Relaxed structures from a DFT study of Ru substituting for Al at the asymmetric 52.2° grain boundary (3 -4 0)/(2 -11 10) (Σ75) in CsCl-type RuAl

They can include metastable forms and reference structures, such as a clean host or a free molecule. Learned potentials proposed many of the starting structures, and made any amorphous part.

A form of the boundary (Al147Ru163), relaxed in r2SCAN:
310
Lattice="8.9491 0 0.0078 -2.983 14.9152 0.0056 1.5727 -1.5421 31.4757" pbc="T T T"
Ru -1.492 7.458 0
Ru 1.521 7.479 0.004
Al 0.004 5.368 0.274
Al 2.975 5.361 0.257
Al 5.968 5.363 0.262
Ru 1.487 3.278 0.611
Ru 4.469 3.281 0.616
Ru 7.459 3.282 0.612
Al -0.004 1.19 0.91
Al 2.974 1.193 0.915
Al 5.965 1.195 0.913
Ru -1.494 14.016 1.186
Ru 1.487 14.014 1.179
Ru 4.47 14.017 1.188
Al -0.001 11.924 1.462
Al 2.983 11.929 1.474
Al 5.967 11.931 1.466
Ru -1.497 9.842 1.819
Ru 1.501 9.847 1.817
Ru 4.487 9.851 1.828
Al 0.009 7.76 2.085
Al 3.01 7.763 2.088
Al 5.958 7.756 2.092
Ru 1.51 5.669 2.349
Ru 4.476 5.654 2.343
Ru 7.453 5.664 2.35
Al 0.001 3.587 2.715
Al 2.957 3.576 2.717
Al 5.969 3.58 2.715
Ru 1.47 1.494 3.015
Ru 4.46 1.499 3.013
Ru 7.445 1.502 3.011
Al -0.006 14.315 3.259
Al 2.955 14.317 3.255
Al 5.955 14.315 3.264
Ru -1.497 12.2 3.552
Ru 1.475 12.201 3.557
Ru 4.486 12.204 3.557
Al 0.005 10.151 3.93
Al 3.013 10.148 3.953
Al 5.973 10.146 3.976
Ru 1.536 8.088 4.16
Ru 4.494 8.076 4.214
Ru 7.466 8.085 4.165
Al 0.018 5.979 4.343
Al 3.03 5.962 4.4
Al 5.948 5.96 4.395
Ru 4.452 3.872 4.794
Ru 7.464 3.903 4.827
Ru 1.462 3.902 4.852
Al -0.052 1.812 5.129
Al 2.954 1.834 5.12
Al 5.933 1.831 5.126
Ru -1.506 14.636 5.345
Ru 4.425 14.626 5.338
Ru 1.452 14.631 5.389
Al -0.06 12.517 5.549
Al 2.97 12.507 5.474
Al 6.001 12.521 5.565
Al 0.081 8.367 6.13
Ru -1.453 10.482 6.239
Ru 1.537 10.469 6.215
Al 3.006 8.335 6.277
Al 6.018 8.35 6.255
Ru 4.516 10.41 6.292
Ru 1.492 6.238 6.426
Ru 7.562 6.274 6.432
Ru 4.531 6.218 6.542
Al 5.946 4.176 6.822
Al 2.956 4.159 6.901
Al -0.025 4.17 7.049
Al 8.86 -0.001 7.279
Ru 1.361 2.109 7.273
Al 5.935 0.118 7.353
Al 2.919 0.179 7.355
Ru 4.4 2.204 7.369
Ru 7.389 2.159 7.407
Ru 1.489 12.839 7.532
Ru 4.365 12.754 7.498
Ru -1.446 12.862 7.744
Ru -1.203 8.651 8.261
Al 2.967 6.431 8.356
Al 6.198 6.555 8.387
Ru 4.553 8.55 8.421
Ru 1.444 8.611 8.405
Ru 0.21 10.914 8.502
Ru 2.902 10.851 8.466
Ru 0.048 6.313 8.555
Ru 6.108 10.627 8.566
Ru 1.063 0.233 9.465
Al 2.476 2.395 9.528
Al 5.603 13.056 9.471
Ru 2.867 13.557 9.479
Ru 0.193 13.754 9.474
Al 7.401 0.757 9.647
Ru 4.831 1.194 9.606
Ru -0.096 2.943 9.59
Ru 4.006 4.412 9.619
Al 6.362 3.393 9.702
Al 1.427 4.927 10.189
Ru 7.592 5.659 10.352
Ru 2.614 7.226 10.519
Ru 6.558 8.517 10.473
Al 5.028 6.52 10.591
Al 0.142 7.897 10.637
Ru 1.707 9.974 10.713
Al 4.144 9.26 10.809
Al -0.772 10.533 10.926
Ru 5.781 11.226 11.106
Al 3.383 11.923 11.26
Ru 0.908 12.536 11.339
Ru 2.903 0.544 11.532
Al -1.614 13.369 11.498
Ru 4.873 14.064 11.531
Al 5.362 -0.201 11.697
Al 0.357 1.28 11.723
Ru 6.803 1.935 11.785
Al 4.361 2.637 11.804
Ru 1.903 3.28 11.934
Al 8.358 3.937 12.102
Ru 5.818 4.698 12.16
Al 3.282 5.389 12.316
Ru 0.763 6.101 12.397
Al 7.195 6.876 12.594
Ru 4.693 7.538 12.727
Al 2.207 8.242 12.801
Ru -0.257 8.904 12.854
Al 6.246 9.566 12.99
Ru 3.779 10.271 13.093
Ru -1.163 11.65 13.236
Al 1.311 10.893 13.265
Al 5.299 12.36 13.418
Ru 2.795 13.031 13.494
Al 0.318 13.769 13.559
Ru 0.831 -0.426 13.67
Al 7.274 0.252 13.761
Ru 4.787 0.952 13.824
Al 2.33 1.636 13.905
Ru 8.794 2.317 13.999
Al 6.303 3.012 14.1
Ru 3.816 3.714 14.163
Al 1.317 4.403 14.266
Ru 7.756 5.105 14.392
Al 5.274 5.805 14.51
Ru 2.769 6.5 14.626
Al 0.277 7.19 14.735
Ru 6.746 7.899 14.884
Al 4.253 8.598 15.025
Ru 1.77 9.258 15.094
Al -0.706 9.974 15.19
Ru 5.766 10.662 15.286
Al 3.28 11.345 15.387
Ru 0.788 12.062 15.466
Al -1.687 12.744 15.525
Al 5.275 -0.762 15.738
Ru 4.774 13.457 15.653
Ru 2.792 -0.066 15.822
Al 9.253 0.647 15.95
Ru 6.779 1.328 16.009
Al 4.286 2.045 16.089
Ru 1.801 2.729 16.189
Al 8.272 3.416 16.285
Ru 5.796 4.133 16.381
Al 3.313 4.792 16.45
Ru 0.82 5.492 16.591
Al 7.29 6.2 16.74
Ru 4.797 6.89 16.849
Al 2.293 7.585 16.965
Ru -0.19 8.285 17.083
Al 6.249 8.988 17.209
Ru 3.75 9.676 17.312
Al 1.264 10.378 17.376
Ru -1.227 11.074 17.476
Al 5.237 11.755 17.571
Ru 2.779 12.438 17.651
Al 0.292 13.139 17.714
Ru 6.735 13.816 17.805
Al 7.249 -0.378 17.916
Ru 4.772 0.36 17.982
Al 2.267 1.031 18.057
Ru 8.729 1.741 18.239
Al 6.256 2.498 18.21
Ru 3.787 3.119 18.382
Al 1.32 3.824 18.485
Ru 7.824 4.487 18.621
Al 5.359 5.149 18.674
Ru 2.873 5.853 18.748
Al 0.372 6.515 18.881
Ru 6.804 7.29 19.078
Al 4.285 8.001 19.159
Ru 1.749 8.692 19.315
Al -0.792 9.453 19.373
Ru 5.663 10.11 19.541
Al 3.205 10.753 19.671
Ru 0.763 11.455 19.691
Al 7.209 12.11 19.752
Al 2.204 13.592 19.778
Ru 2.694 -0.674 19.944
Ru 4.663 12.847 19.943
Al 9.181 0.022 19.977
Ru 6.658 0.854 20.136
Al 4.183 1.468 20.215
Ru 1.785 2.165 20.37
Al 8.338 2.858 20.55
Al 3.422 4.13 20.667
Ru 5.859 3.416 20.762
Al 7.424 5.494 20.839
Al 2.538 6.87 20.884
Ru 1.008 4.874 21.003
Ru 4.952 6.164 20.956
Ru -0.026 7.732 21.123
Al 6.139 8.463 21.286
Al 1.205 9.998 21.773
Al 0.166 12.633 21.828
Ru 3.561 8.978 21.856
Ru 7.662 10.447 21.886
Al 5.09 10.995 21.947
Ru 2.736 12.197 21.869
Ru 7.373 -0.363 22.001
Ru 4.699 -0.167 21.996
Al 1.963 0.335 22.004
Ru 6.504 13.158 22.01
Ru 1.458 2.763 22.909
Ru 7.518 7.078 22.92
Ru 4.664 2.539 23.009
Ru 7.357 2.477 22.974
Ru 3.013 4.84 23.054
Ru 6.123 4.78 23.07
Al 1.368 6.836 23.089
Al 4.599 6.96 23.119
Ru 8.769 4.74 23.214
Ru 9.012 0.528 23.731
Ru 6.077 0.551 23.944
Ru 3.202 0.637 23.977
Ru 0.177 11.231 24.068
Ru 3.166 11.187 24.106
Al 4.647 13.211 24.12
Al 1.631 13.272 24.122
Ru 6.205 11.282 24.202
Al -1.293 13.392 24.197
Al 7.591 9.221 24.426
Al 4.61 9.232 24.574
Al 1.621 9.214 24.653
Ru 3.035 7.172 24.933
Ru 0.004 7.117 25.043
Ru 6.074 7.152 25.05
Ru 9.019 2.909 25.236
Ru 3.05 2.981 25.183
Al 1.549 5.041 25.22
Al 4.56 5.056 25.198
Ru 6.029 2.922 25.26
Al 7.485 5.023 25.345
Al 1.565 0.869 25.91
Al 7.626 0.874 25.926
Al 4.596 0.884 26.001
Ru 3.141 -1.235 26.137
Ru 6.114 -1.241 26.086
Ru 9.072 -1.246 26.13
Al 1.633 11.559 26.349
Al 7.618 11.579 26.346
Al 4.612 11.556 26.355
Ru 0.103 9.488 26.648
Ru 6.105 9.489 26.623
Ru 3.114 9.519 26.681
Al 1.619 7.43 27.08
Al 4.536 7.428 27.075
Al 7.548 7.411 27.132
Ru 0.1 5.306 27.31
Ru 3.072 5.314 27.261
Ru 6.03 5.303 27.315
Al 1.593 3.245 27.5
Al 4.554 3.242 27.523
Al 7.561 3.239 27.545
Ru 3.081 1.186 27.918
Ru 6.091 1.189 27.918
Ru 9.064 1.191 27.923
Al 1.612 -0.925 28.211
Al 4.611 -0.926 28.221
Al 7.572 -0.924 28.216
Ru 0.122 11.888 28.465
Ru 3.106 11.892 28.462
Ru 6.096 11.896 28.461
Al 1.597 9.811 28.76
Al 4.609 9.814 28.758
Al 7.565 9.803 28.76
Ru 0.114 7.726 29.125
Ru 3.09 7.737 29.132
Ru 6.057 7.721 29.127
Al 1.609 5.635 29.383
Al 4.556 5.628 29.387
Al 7.557 5.631 29.391
Ru 3.08 3.539 29.647
Ru 6.065 3.543 29.658
Ru 9.064 3.548 29.656
Al 1.6 1.46 30.01
Al 4.583 1.461 30.001
Al 7.567 1.467 30.013
Ru 3.096 -0.626 30.287
Ru 6.079 -0.624 30.296
Ru 9.06 -0.625 30.29
Al 1.602 12.195 30.562
Al 4.592 12.197 30.561
Al 7.57 12.201 30.566
Ru 0.108 10.109 30.864
Ru 3.097 10.11 30.859
Ru 6.079 10.112 30.864
Al 1.598 8.028 31.214
Al 4.591 8.029 31.218
Al 7.562 8.023 31.201
Ru 6.045 5.912 31.472

A form of the boundary (Al147Ru163), relaxed in r2SCAN:
310
Lattice="8.9491 0 0.0102 -2.983 14.9152 0.0023 1.4636 -1.637 31.4724" pbc="T T T"
Ru -1.492 7.458 0
Ru 1.528 7.473 0.002
Al 2.977 5.358 0.244
Al 0.003 5.364 0.262
Al 5.968 5.359 0.255
Ru 1.487 3.275 0.609
Ru 4.468 3.277 0.613
Ru 7.459 3.277 0.611
Al -0.007 1.19 0.912
Al 2.974 1.192 0.919
Al 5.965 1.195 0.917
Ru -1.496 14.016 1.185
Ru 1.49 14.014 1.178
Ru 4.467 14.017 1.189
Al -0.001 11.928 1.464
Al 2.991 11.932 1.487
Al 5.96 11.933 1.478
Ru -1.495 9.848 1.821
Ru 1.503 9.855 1.824
Ru 4.486 9.853 1.837
Al 0.012 7.762 2.075
Al 3.013 7.763 2.081
Al 5.959 7.757 2.086
Ru 4.475 5.65 2.331
Ru 1.513 5.662 2.328
Ru 7.456 5.659 2.341
Al -0.007 3.585 2.719
Al 2.964 3.575 2.721
Al 5.97 3.581 2.722
Ru 1.465 1.496 3.017
Ru 4.461 1.504 3.015
Ru 7.44 1.506 3.022
Al -0.003 14.314 3.251
Al 2.953 14.315 3.26
Al 5.942 14.311 3.259
Ru -1.495 12.202 3.561
Ru 1.475 12.199 3.564
Ru 4.484 12.206 3.592
Al 0.008 10.149 3.93
Al 5.977 10.148 3.974
Al 3.016 10.153 3.97
Ru 1.547 8.087 4.146
Ru 4.495 8.073 4.21
Ru 7.474 8.073 4.153
Al 0.044 5.984 4.313
Al 3.021 5.961 4.377
Al 5.943 5.967 4.36
Ru 1.457 3.902 4.843
Ru 4.462 3.889 4.813
Ru 7.456 3.934 4.864
Al -0.066 1.82 5.14
Al 2.951 1.838 5.114
Al 5.927 1.828 5.138
Ru 1.464 -0.276 5.311
Ru 4.42 14.613 5.347
Ru 1.436 14.634 5.376
Al 2.932 12.517 5.515
Al -0.055 12.51 5.574
Al 6.035 12.507 5.61
Al 0.093 8.366 6.102
Al 6.026 8.337 6.219
Ru -1.447 10.44 6.219
Ru 1.549 10.452 6.22
Al 3.014 8.321 6.278
Ru 4.533 10.381 6.321
Ru 1.494 6.236 6.422
Ru 7.554 6.263 6.409
Ru 4.566 6.231 6.528
Al 2.948 4.15 6.882
Al 5.932 4.166 6.911
Al -0.028 4.148 7.063
Al 8.874 -0.035 7.266
Al 2.862 0.131 7.319
Al 5.913 0.092 7.348
Ru 1.362 2.101 7.283
Ru 7.372 2.128 7.409
Ru 4.366 2.18 7.356
Ru 4.368 12.716 7.509
Ru 1.458 12.829 7.596
Ru -1.432 12.839 7.754
Ru -1.258 8.551 8.196
Al 2.992 6.373 8.359
Ru 4.633 8.441 8.407
Ru 1.43 8.574 8.368
Ru 0.059 6.336 8.538
Ru 6.315 6.388 8.51
Ru 2.907 10.813 8.485
Ru 0.205 10.874 8.527
Ru 6.15 10.591 8.571
Ru 0.985 0.284 9.473
Al 5.628 13.071 9.456
Ru 2.902 13.537 9.466
Ru 4.862 1.204 9.592
Al 2.462 2.32 9.564
Ru -0.141 2.948 9.609
Al 0.239 13.939 9.579
Al 7.403 0.747 9.659
Al 6.3 3.353 9.661
Ru 3.921 4.342 9.696
Al 1.331 4.901 10.206
Ru 7.516 5.522 10.475
Al 4.931 6.485 10.531
Ru 2.524 7.174 10.499
Ru 6.502 8.464 10.491
Al 0.048 7.826 10.616
Ru 1.641 9.878 10.679
Al 4.084 9.22 10.77
Al -0.86 10.482 10.89
Ru 5.702 11.206 11.066
Al 3.283 11.876 11.262
Ru 0.818 12.405 11.281
Al -1.641 13.319 11.478
Ru 4.815 14.015 11.538
Ru 2.828 0.488 11.593
Al 5.269 -0.275 11.687
Al 0.307 1.233 11.752
Ru 6.762 1.89 11.807
Al 4.318 2.575 11.81
Ru 1.872 3.242 11.939
Ru 5.797 4.658 12.137
Al 8.355 3.842 12.176
Al 3.229 5.35 12.31
Ru 0.7 6.053 12.406
Al 7.149 6.854 12.63
Ru 4.638 7.481 12.703
Al 2.157 8.186 12.795
Ru -0.305 8.866 12.833
Al 6.181 9.524 12.967
Ru 3.714 10.219 13.073
Al 1.248 10.878 13.226
Ru -1.241 11.593 13.232
Al 5.244 12.306 13.41
Ru 2.76 12.987 13.503
Al 0.281 13.694 13.525
Ru 0.785 -0.483 13.671
Al 7.228 0.202 13.763
Ru 4.754 0.904 13.833
Al 2.294 1.584 13.905
Ru 8.759 2.253 14.036
Al 6.264 2.964 14.111
Ru 3.782 3.67 14.16
Al 1.281 4.353 14.273
Ru 7.713 5.055 14.405
Al 5.232 5.757 14.512
Ru 2.727 6.449 14.626
Al 0.225 7.149 14.733
Ru 6.687 7.856 14.887
Al 4.197 8.549 15.008
Ru 1.714 9.218 15.076
Al -0.763 9.925 15.167
Ru 5.702 10.614 15.278
Al 3.224 11.293 15.379
Ru 0.732 12.015 15.45
Al -1.744 12.701 15.51
Al 5.224 -0.812 15.736
Ru 4.723 13.41 15.662
Ru 2.742 -0.12 15.809
Al 9.21 0.59 15.961
Ru 6.733 1.275 16.022
Al 4.242 1.997 16.092
Ru 1.763 2.677 16.193
Al 8.229 3.365 16.305
Ru 5.752 4.072 16.395
Al 3.269 4.741 16.464
Ru 0.778 5.434 16.584
Al 7.24 6.141 16.738
Ru 4.739 6.841 16.846
Al 2.233 7.533 16.959
Ru -0.248 8.236 17.067
Al 6.184 8.937 17.198
Ru 3.684 9.62 17.311
Al 1.202 10.327 17.36
Ru -1.294 11.038 17.435
Al 5.171 11.707 17.566
Ru 2.712 12.386 17.639
Al 0.238 13.089 17.709
Ru 6.681 13.773 17.8
Al 7.184 -0.403 17.947
Ru 4.705 0.304 17.968
Al 2.221 0.985 18.061
Ru 8.707 1.697 18.239
Al 6.217 2.413 18.245
Ru 3.752 3.072 18.398
Al 1.285 3.767 18.504
Ru 7.77 4.424 18.638
Al 5.309 5.105 18.676
Ru 2.827 5.809 18.768
Al 0.317 6.437 18.841
Ru 6.765 7.237 19.066
Al 4.237 7.941 19.161
Ru 1.668 8.632 19.334
Al -0.89 9.448 19.295
Ru 5.593 10.048 19.532
Al 3.147 10.715 19.661
Ru 0.704 11.401 19.665
Al 7.159 12.058 19.719
Al 2.197 13.565 19.785
Ru 2.651 -0.725 19.934
Ru 4.637 12.802 19.879
Al 9.106 -0.029 19.993
Ru 6.647 0.885 20.19
Al 4.182 1.414 20.21
Ru 1.764 2.085 20.405
Al 8.325 2.808 20.581
Al 3.381 4.071 20.701
Ru 5.825 3.412 20.792
Al 7.418 5.464 20.855
Al 2.535 6.806 20.94
Ru 0.964 4.827 20.98
Ru 4.942 6.117 20.973
Ru -0.051 7.768 20.996
Al 6.135 8.389 21.265
Ru 3.545 8.949 21.775
Al 1.165 9.938 21.81
Al 0.063 12.543 21.813
Al 7.227 -0.649 21.892
Ru 7.606 10.342 21.862
Al 5.003 10.97 21.907
Ru 2.604 12.087 21.88
Ru 4.564 -0.247 22.006
Al 1.838 0.22 22.016
Ru 6.48 13.006 21.998
Ru 7.261 2.416 22.944
Ru 1.316 2.699 22.9
Ru 7.407 6.954 22.933
Ru 4.558 2.477 22.987
Ru 1.15 6.902 22.962
Ru 6.035 4.716 23.104
Ru 2.833 4.849 23.064
Al 4.473 6.917 23.113
Ru 8.723 4.739 23.276
Ru 8.897 0.451 23.717
Ru 6.008 0.461 23.875
Ru 3.097 0.574 23.963
Ru 3.099 11.11 24.115
Ru 0.093 11.162 24.062
Al 1.553 13.198 24.123
Ru 6.103 11.189 24.188
Al 4.603 13.16 24.152
Al -1.408 13.326 24.205
Al 7.494 9.142 24.408
Al 1.534 9.124 24.561
Al 4.517 9.14 24.589
Ru 2.899 7.059 24.943
Ru 5.972 7.054 25.049
Ru -0.088 7.028 25.062
Ru 2.932 2.909 25.151
Al 4.452 4.97 25.194
Ru 5.917 2.838 25.251
Ru 8.913 2.85 25.253
Al 1.439 4.953 25.252
Al 7.372 4.924 25.369
Al 1.43 0.783 25.862
Al 7.52 0.78 25.898
Al 4.533 0.773 25.957
Ru 3.046 -1.323 26.125
Ru 6.03 -1.344 26.095
Ru 8.984 -1.349 26.158
Al 1.539 11.462 26.334
Al 7.531 11.47 26.331
Al 4.515 11.452 26.357
Ru 0.009 9.356 26.607
Ru 6.008 9.388 26.629
Ru 3.004 9.402 26.658
Al 1.522 7.323 27.111
Al 4.445 7.329 27.095
Al 7.421 7.306 27.158
Ru -0.009 5.217 27.319
Ru 2.97 5.217 27.262
Ru 5.919 5.203 27.325
Al 1.489 3.142 27.497
Al 4.45 3.137 27.501
Al 7.458 3.141 27.541
Ru 2.981 1.085 27.879
Ru 5.991 1.091 27.907
Ru 8.961 1.088 27.911
Al 1.523 -1.021 28.212
Al 4.513 -1.025 28.211
Al 7.468 -1.024 28.22
Ru 0.026 11.785 28.449
Ru 3.004 11.787 28.456
Ru 6.001 11.795 28.455
Al 1.495 9.709 28.75
Al 4.502 9.715 28.75
Al 7.472 9.705 28.752
Ru 0.009 7.631 29.13
Ru 2.991 7.64 29.141
Ru 5.952 7.628 29.143
Al 1.507 5.534 29.386
Al 4.453 5.527 29.39
Al 7.454 5.528 29.396
Ru 2.979 3.437 29.635
Ru 5.962 3.435 29.647
Ru 8.96 3.442 29.65
Al 1.505 1.358 29.993
Al 4.475 1.358 29.984
Al 7.467 1.363 30.007
Ru 2.998 -0.726 30.283
Ru 5.976 -0.724 30.293
Ru 8.961 -0.726 30.286
Al 1.5 12.095 30.555
Al 4.492 12.099 30.553
Al 7.472 12.1 30.559
Ru 0.006 10.013 30.861
Ru 2.998 10.013 30.859
Ru 5.978 10.015 30.862
Al 1.497 7.931 31.216
Al 4.489 7.932 31.227
Al 7.462 7.926 31.209
Ru 5.937 5.817 31.469

A form of the boundary (Al147Ru163), relaxed in r2SCAN:
310
Lattice="8.9491 0 0.0048 -2.983 14.9152 0.0021 1.6181 -1.663 31.5152" pbc="T T T"
Ru -1.491 7.458 0
Ru 1.512 7.47 0.005
Al 0.005 5.371 0.279
Al 2.975 5.364 0.264
Al 5.968 5.366 0.265
Ru 1.486 3.284 0.626
Ru 4.467 3.285 0.629
Ru 7.461 3.287 0.628
Al -0.004 1.196 0.917
Al 2.972 1.196 0.92
Al 5.966 1.199 0.918
Ru -1.497 14.018 1.179
Ru 1.488 14.016 1.173
Ru 4.473 14.022 1.18
Al -0.007 11.921 1.43
Al 2.993 11.928 1.454
Al 5.963 11.928 1.451
Ru -1.498 9.839 1.814
Ru 1.501 9.845 1.816
Ru 4.487 9.846 1.822
Al 0.008 7.76 2.093
Al 3.01 7.761 2.096
Al 5.96 7.754 2.093
Ru 4.478 5.652 2.348
Ru 1.508 5.67 2.359
Ru 7.454 5.662 2.355
Al 0.001 3.587 2.736
Al 2.955 3.58 2.734
Al 5.971 3.58 2.729
Ru 1.469 1.496 3.02
Ru 4.46 1.505 3.016
Ru 7.445 1.5 3.02
Al 2.963 14.321 3.245
Al -0.011 14.324 3.252
Al 5.955 14.317 3.266
Ru -1.485 12.202 3.524
Ru 1.463 12.202 3.512
Ru 4.487 12.208 3.54
Al 0.006 10.143 3.928
Al 3.011 10.143 3.94
Al 5.975 10.147 3.968
Ru 1.534 8.082 4.177
Ru 4.501 8.072 4.218
Ru 7.461 8.081 4.176
Al 0.012 5.979 4.354
Al 3.035 5.963 4.406
Al 5.953 5.958 4.402
Ru 4.455 3.875 4.808
Ru 1.46 3.905 4.876
Ru 7.461 3.902 4.851
Al -0.051 1.811 5.143
Al 2.949 1.837 5.123
Al 5.938 1.828 5.132
Ru 1.476 -0.282 5.35
Ru 4.437 -0.273 5.361
Al 2.912 12.513 5.416
Ru 4.427 14.601 5.358
Al -0.035 12.527 5.535
Al 6.045 12.506 5.527
Al 0.07 8.368 6.167
Ru -1.398 10.478 6.153
Ru 1.534 10.464 6.22
Ru 4.457 10.457 6.177
Al 3.019 8.344 6.299
Al 6.02 8.395 6.294
Ru 1.497 6.236 6.433
Ru 7.556 6.283 6.447
Ru 4.544 6.232 6.545
Al 2.966 4.158 6.918
Al 5.938 4.176 6.856
Al -0.036 4.157 7.067
Al 8.865 0.008 7.295
Ru 1.367 2.099 7.301
Al 5.917 0.104 7.361
Al 2.929 0.159 7.35
Ru 7.371 2.143 7.425
Ru 4.393 2.188 7.355
Ru 4.38 12.717 7.435
Ru 1.524 12.836 7.53
Ru -1.418 12.864 7.769
Al 6.086 10.658 8.288
Al 2.995 6.437 8.362
Al 6.202 6.587 8.403
Ru 1.46 8.602 8.429
Ru -1.196 8.655 8.359
Ru 4.536 8.568 8.47
Ru 2.89 10.833 8.48
Ru 0.288 10.902 8.548
Ru 0.06 6.312 8.555
Ru 1.057 0.094 9.491
Ru 5.539 12.946 9.477
Ru 3.007 13.513 9.467
Ru 0.258 13.75 9.482
Ru 4.882 1.168 9.6
Al 2.509 2.31 9.558
Ru -0.063 2.877 9.614
Ru 4.016 4.365 9.61
Al 7.432 0.737 9.656
Al 6.387 3.362 9.746
Al 1.45 4.88 10.186
Ru 7.651 5.594 10.357
Ru 2.65 7.167 10.545
Ru 6.633 8.445 10.537
Al 5.074 6.437 10.624
Al 0.194 7.824 10.679
Ru 1.743 9.904 10.726
Al 4.177 9.158 10.881
Al -0.723 10.472 10.966
Ru 5.791 11.148 11.045
Al 3.378 11.838 11.258
Ru 0.916 12.486 11.321
Ru 2.915 0.485 11.548
Al -1.575 13.285 11.486
Ru 4.893 14.018 11.594
Al 5.369 -0.258 11.691
Al 0.392 1.242 11.746
Ru 6.831 1.856 11.816
Al 4.382 2.572 11.814
Ru 1.925 3.229 11.947
Al 8.373 3.875 12.123
Ru 5.837 4.621 12.185
Al 3.303 5.325 12.331
Ru 0.784 6.025 12.421
Al 7.22 6.795 12.61
Ru 4.722 7.46 12.761
Al 2.23 8.172 12.828
Ru -0.238 8.834 12.881
Al 6.267 9.494 13.045
Ru 3.8 10.21 13.108
Ru -1.16 11.588 13.247
Al 1.32 10.836 13.256
Al 5.316 12.27 13.439
Ru 2.823 12.972 13.493
Al 0.337 13.703 13.569
Ru 0.827 -0.498 13.659
Al 7.27 0.209 13.834
Ru 4.796 0.889 13.838
Al 2.339 1.565 13.918
Ru 8.812 2.256 14.024
Al 6.32 2.942 14.131
Ru 3.832 3.644 14.181
Al 1.336 4.338 14.288
Ru 7.775 5.038 14.415
Al 5.295 5.727 14.542
Ru 2.791 6.432 14.645
Al 0.3 7.127 14.752
Ru 6.765 7.823 14.908
Al 4.27 8.539 15.048
Ru 1.788 9.201 15.103
Al -0.689 9.912 15.205
Ru 5.783 10.6 15.314
Al 3.297 11.288 15.404
Ru 0.808 11.994 15.458
Al -1.67 12.687 15.544
Ru 4.796 13.39 15.68
Al 5.292 -0.828 15.757
Ru 2.805 -0.13 15.835
Al 9.271 0.573 15.971
Ru 6.793 1.266 16.057
Al 4.304 1.972 16.111
Ru 1.818 2.66 16.201
Al 8.29 3.348 16.31
Ru 5.813 4.059 16.411
Al 3.331 4.721 16.467
Ru 0.836 5.437 16.606
Al 7.301 6.133 16.763
Ru 4.81 6.829 16.87
Al 2.306 7.533 16.973
Ru -0.174 8.222 17.099
Al 6.265 8.922 17.227
Ru 3.769 9.616 17.334
Al 1.281 10.319 17.383
Ru -1.211 11.004 17.491
Al 5.263 11.695 17.596
Ru 2.806 12.371 17.676
Al 0.331 13.052 17.681
Al 7.264 -0.442 17.945
Ru 6.774 13.758 17.856
Ru 4.778 0.289 18.022
Al 2.286 0.991 18.076
Ru 8.761 1.673 18.268
Al 6.281 2.424 18.259
Ru 3.801 3.051 18.407
Al 1.334 3.766 18.47
Ru 7.84 4.426 18.633
Al 5.371 5.088 18.687
Ru 2.879 5.801 18.754
Al 0.381 6.465 18.905
Ru 6.817 7.235 19.094
Al 4.298 7.935 19.184
Ru 1.764 8.639 19.33
Al -0.771 9.386 19.392
Ru 5.676 10.031 19.568
Al 3.219 10.688 19.701
Ru 0.77 11.404 19.699
Al 7.209 12.018 19.769
Al 2.232 13.518 19.824
Ru 2.709 -0.757 19.921
Al 9.176 -0.025 20.029
Ru 4.686 12.775 19.967
Ru 6.685 0.774 20.193
Al 4.223 1.422 20.256
Ru 1.81 2.113 20.47
Al 8.324 2.788 20.548
Al 3.424 4.102 20.634
Ru 5.858 3.356 20.789
Al 7.407 5.436 20.836
Al 2.528 6.823 20.891
Ru 0.968 4.816 20.977
Ru 4.952 6.093 20.97
Ru -0.05 7.666 21.158
Al 6.151 8.38 21.328
Al 1.214 9.898 21.768
Ru 3.585 8.895 21.904
Ru 7.664 10.383 21.901
Ru 2.72 12.093 21.914
Al 0.169 12.524 21.859
Ru 7.343 -0.49 22.033
Ru 4.594 -0.252 22.047
Ru 2.062 0.315 22.038
Al 5.092 10.95 21.957
Ru 6.544 13.166 22.024
Ru 4.711 2.427 23.034
Ru 7.314 2.359 22.967
Ru 3.065 4.693 23.045
Ru 7.541 6.948 22.96
Ru 6.141 4.658 23.086
Al 1.399 6.673 23.112
Al 1.515 2.602 23.227
Ru 8.798 4.605 23.155
Al 4.606 6.823 23.152
Ru 9.019 0.396 23.746
Ru 6.077 0.424 23.984
Ru 3.221 0.543 24.08
Ru 0.23 11.117 24.09
Ru 3.208 11.072 24.159
Ru 6.234 11.161 24.214
Al 4.672 13.101 24.164
Al 1.684 13.156 24.154
Al -1.264 13.252 24.219
Al 7.638 9.103 24.447
Al 4.635 9.102 24.597
Al 1.663 9.084 24.659
Ru 3.057 7.028 24.969
Ru 0.045 6.977 25.068
Ru 6.104 7.024 25.082
Al 1.582 4.865 25.221
Al 4.582 4.917 25.216
Ru 3.145 2.803 25.338
Ru 6.067 2.796 25.295
Al 7.531 4.892 25.348
Ru 9 2.782 25.362
Al 7.636 0.733 25.98
Al 1.557 0.754 25.987
Al 4.69 0.747 26.098
Ru 9.109 -1.373 26.163
Ru 3.175 -1.341 26.157
Ru 3.164 13.533 26.154
Al 1.663 11.432 26.383
Al 4.652 11.423 26.391
Al 7.652 11.449 26.372
Ru 6.142 9.355 26.638
Ru 0.14 9.358 26.664
Ru 3.146 9.385 26.706
Al 1.648 7.302 27.113
Al 4.566 7.297 27.109
Al 7.589 7.281 27.161
Ru 0.14 5.179 27.338
Ru 3.1 5.188 27.297
Ru 6.067 5.178 27.338
Al 1.626 3.113 27.546
Al 4.59 3.117 27.574
Al 7.596 3.117 27.586
Ru 3.114 1.052 27.975
Ru 6.138 1.058 28.003
Ru 9.086 1.058 27.991
Al 1.646 -1.057 28.248
Al 4.638 -1.061 28.269
Al 7.613 -1.064 28.262
Ru 0.156 11.76 28.494
Ru 3.141 11.755 28.499
Ru 6.132 11.764 28.494
Al 1.63 9.681 28.785
Al 4.646 9.68 28.78
Al 7.6 9.673 28.779
Ru 0.148 7.599 29.159
Ru 3.123 7.608 29.166
Ru 6.093 7.59 29.155
Al 1.642 5.506 29.422
Al 4.592 5.499 29.418
Al 7.594 5.501 29.422
Ru 3.114 3.414 29.693
Ru 6.1 3.415 29.699
Ru 9.099 3.421 29.701
Al 1.638 1.333 30.064
Al 4.609 1.332 30.061
Al 7.608 1.339 30.084
Ru 3.128 -0.762 30.334
Ru 6.113 -0.756 30.342
Ru 9.098 -0.758 30.336
Al 1.635 12.061 30.596
Al 4.629 12.064 30.595
Al 7.605 12.064 30.598
Ru 0.14 9.974 30.887
Ru 3.134 9.975 30.886
Ru 6.115 9.976 30.889
Al 1.634 7.894 31.25
Al 7.596 7.889 31.235
Al 4.626 7.896 31.251
Ru 6.089 5.79 31.51
